Relaxed surfaces of Hf7N8Rb (R-3m)

Miller indices refer to the conventional cell with roughly a = 3.2 Å, c = 67.6 Å. A slab's termination, or an adsorbate's site, needn't be the most stable one. Unless it was free, the lattice is the bulk crystal's, which may come from another functional.

A (0001) slab (14 Hf, 16 N and 2 Rb atoms), relaxed in r2SCAN:
32
Lattice="3.2093 0 0 0 5.5587 0 0 0 38.5455" pbc="T T F"
Rb 0 5.487 8.01
N 1.605 0.907 10.254
N 0 3.731 10.299
Hf 0 1.866 11.154
Hf 1.605 4.629 11.229
N 0 0.009 12.704
N 1.605 2.771 12.689
Hf 1.605 0.93 13.995
Hf 0 3.703 14.004
N 0 1.853 15.216
N 1.605 4.634 15.215
Hf 0 0.001 16.606
Hf 1.605 2.78 16.607
N 0 1.853 18.01
N 1.605 4.633 18.01
Hf 1.605 0.926 19.273
Hf 0 3.706 19.273
N 0 -0.001 20.536
N 1.605 2.779 20.535
Hf 0 1.852 21.94
Hf 1.605 4.632 21.939
N 0 -0.001 23.329
N 1.605 2.778 23.33
Hf 0 3.708 24.541
Hf 1.605 0.923 24.551
N 0 1.844 25.841
N 1.605 4.64 25.856
Hf 1.605 2.783 27.317
Hf 0 5.546 27.392
N 0 3.681 28.246
N 1.605 0.946 28.292
Rb 0 1.925 30.535

A (01-18) slab (28 Hf, 32 N and 4 Rb atoms), relaxed in r2SCAN:
64
Lattice="3.2093 0 0 0 23.8275 0 0 0 29.0029" pbc="T T F"
Hf 0 16.63 8.259
N 1.605 15.088 8.435
Hf 0 13.668 9.035
N 1.605 12.144 9.32
N 1.605 17.761 9.339
Rb 0 6.594 9.78
Hf 0 10.592 9.876
N 1.605 9.261 10.187
N 1.605 4.179 10.697
Hf 1.605 15.816 10.697
Hf 0 18.541 10.666
N 0 14.219 11.073
Hf 0 3.094 11.286
Hf 1.605 12.724 11.573
N 1.605 19.543 11.831
N 1.605 1.316 11.855
N 0 11.135 11.905
N 0 16.874 11.962
Hf 1.605 9.469 12.315
Hf 0 23.771 12.406
N 1.605 22.283 12.751
N 0 8.285 12.928
Rb 1.605 5.872 13.005
Hf 0 20.656 13.092
Hf 1.605 17.801 13.249
Hf 0 14.942 13.276
N 0 3.439 13.354
N 1.605 13.365 13.719
Hf 1.605 2.275 13.986
Hf 0 11.852 14.053
N 0 0.574 14.404
N 0 18.722 14.445
N 1.605 10.285 14.599
N 1.605 15.965 14.558
Hf 1.605 22.835 14.95
Hf 0 8.584 15.017
N 0 21.322 15.284
N 1.605 7.42 15.649
Hf 1.605 19.745 15.727
Hf 0 16.886 15.754
Hf 1.605 14.031 15.911
Rb 0 4.988 15.998
N 1.605 2.574 16.075
N 0 12.404 16.252
Hf 1.605 10.916 16.597
Hf 0 1.391 16.688
N 1.605 17.813 17.041
N 0 9.543 17.148
N 1.605 23.552 17.098
N 0 15.144 17.172
Hf 0 21.963 17.429
Hf 1.605 7.766 17.716
N 1.605 20.468 17.93
N 0 6.681 18.306
Hf 1.605 16.146 18.337
Hf 0 18.871 18.306
N 0 1.599 18.816
Hf 1.605 0.267 19.127
Rb 1.605 4.265 19.223
N 0 16.926 19.664
N 0 22.543 19.683
Hf 1.605 21.019 19.968
N 0 19.599 20.568
Hf 1.605 18.057 20.744

A (0 1 -1 11) slab (35 Hf, 40 N and 5 Rb atoms), relaxed in r2SCAN with the first 35 atoms held:
80
Lattice="3.2093 0 0 1.6047 24.8329 0 0 0 30.1836" pbc="T T F"
Hf 1.605 13.177 12.217
N 3.209 11.597 12.521
Hf 1.605 9.894 12.771
N 3.209 3.671 13.018
N 3.209 17.218 13.019
Rb 1.605 6.143 13.115
N 3.209 8.615 13.211
N 1.605 19.901 13.211
Hf 1.605 2.392 13.459
N 3.209 0.689 13.708
Hf 3.209 23.942 14.013
Hf 3.209 15.181 14.134
N 1.605 13.533 14.409
Hf 1.605 17.989 14.382
N 1.605 22.445 14.356
Hf 3.209 20.798 14.63
Hf 3.209 12.037 14.751
N 1.605 10.456 15.056
Hf 3.209 8.754 15.306
N 1.605 2.53 15.553
Rb 3.209 5.003 15.649
N 1.605 16.077 15.554
N 1.605 7.475 15.746
N 3.209 18.761 15.745
Hf 3.209 1.252 15.993
N 3.209 24.382 16.243
Hf 1.605 22.801 16.548
Hf 1.605 14.04 16.669
N 3.209 12.393 16.943
Hf 3.209 16.849 16.917
N 3.209 21.305 16.89
Hf 1.605 19.657 17.165
Hf 1.605 10.896 17.286
N 3.209 9.316 17.59
Hf 1.605 7.613 17.84
N 3.209 19.238 8.3
Hf 3.209 17.385 9.233
N 1.605 15.813 9.269
Hf 1.605 20.053 9.321
Hf 3.209 14.357 9.78
Rb 3.209 7.278 9.963
N 1.605 12.804 9.956
Hf 3.209 11.208 10.406
N 1.605 4.775 10.517
N 1.605 18.327 10.533
N 1.605 9.888 10.612
N 3.209 20.977 10.712
Hf 3.209 3.618 10.937
N 1.605 1.738 11.239
Hf 3.209 0.306 11.605
Hf 1.605 16.312 11.66
N 3.209 23.621 11.807
N 3.209 14.687 11.874
Hf 3.209 19.132 11.904
Hf 1.605 21.973 12.039
N 3.209 1.398 18.102
N 3.209 14.94 18.054
N 3.209 6.348 18.311
N 1.605 17.575 18.27
Rb 1.605 3.816 18.395
Hf 1.605 0.174 18.595
N 1.605 23.27 18.801
Hf 3.209 12.817 19.092
Hf 3.209 21.657 19.062
N 1.605 20.144 19.393
N 1.605 11.259 19.545
Hf 1.605 15.656 19.482
Hf 3.209 18.509 19.623
Hf 3.209 9.73 19.694
N 1.605 8.275 20.066
Hf 3.209 6.44 20.397
N 1.605 0.149 20.719
N 3.209 16.484 20.785
N 1.605 5.278 20.852
Hf 1.605 23.626 20.907
N 3.209 22.059 21.331
Rb 3.209 2.811 21.524
Hf 1.605 20.496 21.48
Hf 1.605 17.491 21.975
N 3.209 19.039 21.959

A (0 1 -1 11) slab (35 Hf, 40 N and 5 Rb atoms), relaxed in r2SCAN with the first 43 atoms held:
80
Lattice="3.2093 0 0 1.6047 24.8329 0 0 0 31.6029" pbc="T T F"
Hf 1.605 23.803 12.344
N 3.209 22.101 12.593
Hf 1.605 20.52 12.898
Hf 1.605 11.759 13.019
N 3.209 19.023 13.24
N 3.209 10.112 13.294
Hf 3.209 14.567 13.267
Hf 1.605 17.376 13.515
Hf 1.605 8.615 13.636
N 3.209 7.034 13.941
Hf 1.605 5.332 14.19
N 3.209 12.655 14.438
N 1.605 23.941 14.438
Rb 1.605 1.581 14.534
N 3.209 4.053 14.631
N 1.605 15.339 14.63
Hf 3.209 22.663 14.878
N 1.605 20.96 15.128
Hf 3.209 19.38 15.433
Hf 3.209 10.619 15.554
N 1.605 8.971 15.828
Hf 1.605 13.427 15.801
N 1.605 17.883 15.775
Hf 3.209 16.235 16.049
Hf 3.209 7.474 16.17
N 1.605 5.894 16.475
Hf 3.209 4.191 16.725
N 1.605 11.515 16.973
N 3.209 22.801 16.972
Rb 3.209 0.44 17.069
N 1.605 2.912 17.165
N 3.209 14.198 17.165
Hf 1.605 21.522 17.413
N 3.209 19.819 17.662
Hf 1.605 18.239 17.967
Hf 1.605 9.478 18.088
Hf 3.209 12.286 18.336
N 3.209 16.742 18.309
N 3.209 7.83 18.363
Hf 1.605 15.095 18.584
Hf 1.605 6.334 18.705
N 3.209 4.753 19.01
Hf 1.605 3.051 19.259
N 3.209 12.411 8.234
Hf 1.605 13.971 8.216
Hf 1.605 10.941 8.687
N 3.209 9.403 8.866
Hf 1.605 7.776 9.275
N 3.209 14.974 9.416
N 3.209 6.523 9.516
Hf 3.209 12.89 10.553
N 1.605 11.27 10.776
Hf 1.605 15.623 10.805
Rb 3.209 2.505 11.144
Hf 3.209 9.771 11.124
N 1.605 8.17 11.386
Hf 3.209 6.363 11.585
N 1.605 0.144 11.887
N 1.605 13.815 11.916
N 1.605 5.185 12.097
N 3.209 16.437 12.112
N 3.209 10.412 19.484
N 1.605 21.654 19.527
N 3.209 1.875 19.689
N 1.605 13.03 19.683
Hf 3.209 20.47 20.039
N 1.605 18.683 20.22
Rb 3.209 24.384 20.289
Hf 3.209 17.078 20.478
Hf 1.605 11.222 20.793
N 1.605 15.565 20.818
Hf 3.209 13.948 21.043
N 3.209 11.861 22.186
N 3.209 20.355 22.169
Hf 1.605 18.983 22.338
N 3.209 17.435 22.745
Hf 1.605 15.898 22.912
Hf 1.605 12.872 23.38
N 3.209 14.418 23.364
Rb 1.605 22.23 23.654

A (0 1 -1 11) slab (49 Hf, 56 N and 7 Rb atoms), relaxed in r2SCAN with the first 43 atoms held:
112
Lattice="3.2093 0 0 1.6047 24.8329 0 0 0 36.672" pbc="T T F"
Hf 3.209 22.663 14.878
N 1.605 20.96 15.128
Hf 3.209 19.38 15.433
Hf 3.209 10.619 15.554
N 1.605 8.971 15.828
Hf 1.605 13.427 15.801
N 1.605 17.883 15.775
Hf 3.209 16.235 16.049
Hf 3.209 7.474 16.17
N 1.605 5.894 16.475
Hf 3.209 4.191 16.725
N 1.605 11.515 16.973
N 3.209 22.801 16.972
Rb 3.209 0.44 17.069
N 1.605 2.912 17.165
N 3.209 14.198 17.165
Hf 1.605 21.522 17.413
N 3.209 19.819 17.662
Hf 1.605 18.239 17.967
Hf 1.605 9.478 18.088
Hf 3.209 12.286 18.336
N 3.209 16.742 18.309
N 3.209 7.83 18.363
Hf 1.605 15.095 18.584
Hf 1.605 6.334 18.705
N 3.209 4.753 19.01
Hf 1.605 3.051 19.259
N 3.209 10.374 19.507
N 1.605 21.66 19.507
Rb 3.209 24.132 19.603
N 3.209 1.772 19.7
N 1.605 13.058 19.699
Hf 3.209 20.381 19.947
N 1.605 18.679 20.197
Hf 3.209 17.098 20.502
Hf 3.209 8.337 20.623
N 1.605 15.602 20.844
N 1.605 6.69 20.897
Hf 1.605 11.146 20.871
Hf 3.209 13.954 21.118
Hf 3.209 5.193 21.24
N 1.605 3.613 21.544
Hf 3.209 1.91 21.794
N 3.209 12.403 8.285
Hf 1.605 13.958 8.273
Hf 1.605 10.936 8.732
N 3.209 9.398 8.886
Hf 1.605 7.777 9.278
N 3.209 6.504 9.493
N 3.209 14.952 9.474
Hf 3.209 12.868 10.615
N 1.605 11.256 10.828
Rb 3.209 2.54 10.93
Hf 1.605 15.585 10.864
Hf 3.209 9.75 11.157
N 1.605 8.12 11.39
Hf 3.209 6.337 11.551
N 1.605 0.14 11.814
N 1.605 5.117 12.048
N 1.605 13.798 11.988
N 3.209 16.438 12.145
Hf 1.605 23.83 12.304
N 3.209 21.99 12.642
Hf 1.605 20.565 13.026
Hf 1.605 11.742 13.078
N 3.209 19.056 13.23
N 3.209 10.084 13.342
Hf 3.209 14.565 13.363
Hf 1.605 17.417 13.477
Hf 1.605 8.554 13.61
N 3.209 6.997 13.919
Hf 1.605 5.27 14.127
Rb 1.605 1.664 14.251
N 1.605 23.929 14.39
N 3.209 12.632 14.479
N 3.209 4.067 14.646
N 1.605 15.365 14.667
N 1.605 9.206 22.003
N 3.209 20.496 22.035
N 3.209 11.933 22.188
N 1.605 0.65 22.276
Rb 1.605 22.912 22.417
Hf 1.605 19.293 22.571
N 3.209 17.573 22.763
Hf 1.605 16.015 23.081
Hf 1.605 7.151 23.187
Hf 3.209 10.005 23.31
N 3.209 14.474 23.322
N 3.209 5.518 23.438
Hf 1.605 4.015 23.644
Hf 1.605 12.82 23.59
N 3.209 2.595 24.024
Hf 1.605 0.771 24.36
N 3.209 8.123 24.516
N 1.605 10.757 24.68
N 1.605 19.426 24.66
N 1.605 24.465 24.836
Hf 3.209 18.216 25.171
N 1.605 16.436 25.293
Hf 3.209 14.802 25.515
Rb 3.209 22.179 25.695
Hf 1.605 8.967 25.8
N 1.605 13.283 25.837
Hf 3.209 11.672 26.049
N 3.209 9.584 27.195
N 3.209 18.063 27.281
Hf 1.605 16.679 27.411
N 3.209 15.131 27.795
Hf 1.605 13.599 27.937
Hf 1.605 10.584 28.392
N 3.209 12.123 28.382
Rb 1.605 19.819 28.952

A (01-15) slab (28 Hf, 32 N and 4 Rb atoms), relaxed in r2SCAN with the first 25 atoms held:
64
Lattice="3.2093 0 0 1.6047 23.1144 0 0 0 28.7668" pbc="T T F"
N 3.209 6.618 12.108
Hf 3.209 0.009 12.648
N 1.605 13.684 12.608
Hf 1.605 5.466 12.819
Hf 3.209 20.329 13.022
Hf 3.209 12.078 13.225
N 3.209 3.86 13.436
Hf 1.605 17.535 13.396
N 1.605 10.927 13.935
N 3.209 15.988 14.025
Hf 1.605 2.385 14.079
N 1.605 21.381 14.183
Rb 3.209 8.494 14.383
N 3.209 18.721 14.584
N 3.209 1 14.742
Hf 1.605 14.602 14.687
N 1.605 6.061 14.831
N 3.209 13.127 15.331
Hf 3.209 22.567 15.371
Hf 3.209 4.909 15.541
Hf 1.605 19.772 15.745
Hf 1.605 11.521 15.948
Hf 3.209 16.978 16.119
N 1.605 3.303 16.159
N 3.209 10.37 16.658
Rb 3.209 7.997 7.244
Hf 1.605 18.628 8.23
N 3.209 17.113 8.591
N 1.605 6.812 9.219
N 3.209 19.876 9.172
Hf 1.605 15.778 9.357
N 3.209 14.322 9.877
Hf 3.209 5.931 10.11
Hf 1.605 20.808 10.394
Hf 1.605 12.847 10.615
Hf 3.209 18.102 10.744
N 1.605 4.285 10.82
Rb 1.605 9.154 11.128
N 3.209 11.625 11.142
N 1.605 16.567 11.319
Hf 3.209 2.971 11.504
N 3.209 21.904 11.48
N 1.605 19.293 11.876
N 1.605 1.557 12.026
Hf 3.209 15.175 12.003
N 1.605 15.446 16.702
Hf 3.209 1.808 16.761
N 3.209 20.805 16.892
Hf 3.209 13.996 17.282
N 1.605 18.197 17.282
N 1.605 0.416 17.45
N 3.209 5.334 17.636
Rb 1.605 7.869 17.871
N 1.605 12.773 17.927
Hf 1.605 21.996 18.024
Hf 1.605 4.114 18.128
Hf 3.209 19.29 18.373
Hf 3.209 11.018 18.708
N 3.209 2.654 18.91
Hf 1.605 1.196 19.415
N 1.605 10.127 19.405
N 1.605 20.215 19.594
N 1.605 22.975 20.179
Hf 3.209 21.46 20.537

A (01-15) slab (42 Hf, 48 N and 6 Rb atoms), relaxed in r2SCAN with the first 25 atoms held:
96
Lattice="3.2093 0 0 1.6047 23.1144 0 0 0 34.2128" pbc="T T F"
N 1.605 6.061 14.831
N 3.209 13.127 15.331
Hf 3.209 22.567 15.371
Hf 3.209 4.909 15.541
Hf 1.605 19.772 15.745
Hf 1.605 11.521 15.948
Hf 3.209 16.978 16.119
N 1.605 3.303 16.159
N 3.209 10.37 16.658
N 1.605 15.431 16.748
Hf 3.209 1.828 16.802
N 3.209 20.824 16.906
Rb 1.605 7.937 17.106
N 1.605 18.164 17.307
Hf 3.209 14.045 17.41
N 1.605 0.443 17.465
N 3.209 5.504 17.554
N 1.605 12.57 18.054
Hf 1.605 22.01 18.094
Hf 1.605 4.352 18.264
Hf 3.209 19.215 18.468
Hf 3.209 10.964 18.671
Hf 1.605 16.421 18.842
N 3.209 2.746 18.881
N 1.605 9.813 19.381
Rb 3.209 7.699 6.991
Hf 1.605 18.646 8.274
N 3.209 17.14 8.629
N 1.605 6.672 9.061
N 3.209 19.889 9.223
Hf 1.605 15.799 9.383
N 3.209 14.333 9.881
Hf 3.209 5.837 9.997
Hf 1.605 20.801 10.446
Hf 1.605 12.876 10.592
N 1.605 4.263 10.813
Rb 1.605 9.157 10.779
Hf 3.209 18.107 10.797
N 3.209 11.615 11.102
N 1.605 16.586 11.356
Hf 3.209 2.967 11.523
N 3.209 21.905 11.519
N 1.605 19.304 11.934
N 1.605 1.558 12.037
N 3.209 6.595 11.953
Hf 3.209 15.185 12.011
Hf 3.209 0.023 12.618
N 1.605 13.67 12.589
Hf 1.605 5.522 12.774
Hf 3.209 20.341 13.107
Hf 3.209 12.039 13.171
N 3.209 3.87 13.425
Hf 1.605 17.545 13.454
N 1.605 10.938 13.912
Hf 1.605 2.351 14.124
Rb 3.209 8.551 14.142
N 3.209 15.999 14.071
N 1.605 21.409 14.209
N 3.209 18.713 14.628
Hf 1.605 14.579 14.674
N 3.209 0.98 14.762
Hf 1.605 1.294 19.542
N 3.209 14.891 19.452
N 1.605 20.27 19.585
N 3.209 17.581 20.003
Rb 3.209 7.323 20.133
Hf 1.605 13.529 20.086
N 1.605 22.985 20.145
N 1.605 4.919 20.299
N 3.209 12.038 20.77
Hf 3.209 21.437 20.758
Hf 3.209 3.839 21.052
Hf 1.605 18.644 21.107
Hf 1.605 10.322 21.47
N 1.605 2.192 21.613
Hf 3.209 15.858 21.592
N 1.605 14.325 22.143
Hf 3.209 0.67 22.209
N 3.209 9.278 22.215
N 3.209 19.674 22.282
Hf 3.209 12.882 22.694
N 1.605 17.079 22.694
N 3.209 22.384 22.857
N 3.209 4.224 23.133
N 1.605 11.649 23.365
Hf 1.605 20.868 23.42
Hf 1.605 2.954 23.602
Rb 1.605 6.714 23.697
Hf 3.209 18.176 23.769
Hf 3.209 9.971 24.254
N 3.209 1.522 24.358
Hf 1.605 0.053 24.834
N 1.605 9.09 24.971
N 1.605 19.086 24.993
N 1.605 21.829 25.593
Hf 3.209 20.323 25.942
